Relaxed surfaces of BeAl2Te4 (I-4)

Miller indices refer to the conventional cell with roughly a = 5.7 Å, c = 11.6 Å. A slab's termination, or an adsorbate's site, needn't be the most stable one. Unless it was free, the lattice is the bulk crystal's, which may come from another functional.

A (100) slab (8 Al, 4 Be and 16 Te atoms), relaxed in r2SCAN+rVV10:
28
Lattice="5.746 0 0 0 11.505 0 0 0 26.1256" pbc="T T F"
Te 4.37 10.187 6.864
Te 1.529 7.013 6.995
Al 0.032 8.559 8.327
Be 2.508 6.189 8.915
Al 3.274 11.038 8.94
Te 1.387 4.274 9.886
Te 4.51 1.523 10.048
Te 4.213 7.312 10.104
Te 1.343 9.988 10.224
Be 0.026 0.039 11.591
Al 2.855 2.895 11.58
Al 5.719 5.755 11.556
Te 4.287 10.052 12.903
Te 1.598 7.228 13.026
Te 1.275 1.476 13.1
Te 4.332 4.299 13.223
Be 2.847 5.791 14.535
Al 0.018 8.647 14.545
Al 2.9 0.002 14.569
Te 1.53 4.235 15.902
Te 4.406 1.56 16.022
Te 4.109 7.275 16.077
Te 1.486 10.027 16.24
Be 0.365 0.436 17.21
Al 5.345 5.286 17.186
Al 2.841 2.807 17.799
Te 1.344 1.261 19.131
Te 4.249 4.435 19.261

A (102) slab (12 Al, 6 Be and 24 Te atoms), relaxed in r2SCAN+rVV10 with the first 14 atoms held:
42
Lattice="5.746 0 0 0 16.2613 0 0 0 24.6876" pbc="T T F"
Te 4.274 6.209 11.195
Al 0 0.009 11.358
Te 4.123 2.047 11.412
Al 0 4.074 11.358
Be 0 8.14 11.358
Te 4.496 10.227 11.363
Te 4.345 14.076 11.46
Te 1.401 12.309 13.228
Te 1.623 0.066 13.395
Al 2.873 6.109 13.39
Te 1.25 8.147 13.445
Al 2.873 10.175 13.39
Be 2.873 14.24 13.39
Te 1.472 3.915 13.492
Te 4.756 6.093 6.194
Te 4.212 10.246 7.01
Te 4.345 14.185 7.009
Te 3.981 2.028 7.073
Al 5.364 4.011 7.59
Al 5.465 8.058 7.565
Be 5.394 12.274 7.718
Te 1.349 0.108 9.093
Be 2.901 1.985 9.223
Al 2.998 14.333 9.175
Te 1.591 4.146 9.281
Al 2.854 10.205 9.307
Te 1.517 7.945 9.386
Te 1.312 12.261 9.388
Te 4.37 2.098 15.296
Be 5.723 4.092 15.463
Te 4.509 6.199 15.458
Te 4.322 9.994 15.545
Al 0.081 16.11 15.524
Al 0.075 12.206 15.553
Te 4.085 14.195 15.568
Al 2.487 1.991 17.012
Be 2.511 10.2 17.145
Al 2.603 6.3 17.192
Te 1.194 4.154 17.661
Te 1.342 12.113 17.742
Te 1.371 16.171 17.798
Te 1.77 8.293 18.36

A (100) slab (12 Al, 6 Be and 24 Te atoms), relaxed in r2SCAN+rVV10 with the first 18 atoms held:
42
Lattice="5.746 0 0 0 11.505 0 0 0 31.8716" pbc="T T F"
Te 4.274 10.024 12.876
Te 1.623 7.233 13.028
Te 1.25 1.481 13.098
Te 4.345 4.272 13.25
Al 2.873 0 14.499
Be 2.873 5.752 14.499
Al 0 8.629 14.499
Te 1.401 4.272 15.749
Te 4.496 1.481 15.901
Te 4.123 7.233 15.971
Te 1.472 10.024 16.123
Be 0 0 17.372
Al 2.873 2.876 17.372
Al 0 5.752 17.372
Te 4.274 10.024 18.622
Te 1.25 1.481 18.844
Te 1.623 7.233 18.774
Te 4.345 4.272 18.996
Te 4.376 10.183 6.865
Te 1.526 6.995 6.997
Al 0.032 8.547 8.327
Be 2.509 6.175 8.916
Al 3.269 11.037 8.934
Te 1.385 4.271 9.901
Te 4.502 1.518 10.051
Te 4.217 7.292 10.105
Te 1.342 9.983 10.217
Be 0.013 0.023 11.583
Al 2.856 2.895 11.587
Al 5.728 5.753 11.58
Al 2.891 0.001 20.292
Be 2.86 5.776 20.288
Al 0.017 8.647 20.284
Te 1.531 4.23 21.655
Te 4.402 1.539 21.767
Te 4.117 7.27 21.821
Te 1.488 10.023 21.971
Al 5.35 5.284 22.938
Be 0.364 0.422 22.956
Al 2.841 2.794 23.545
Te 1.347 1.243 24.875
Te 4.243 4.43 25.006
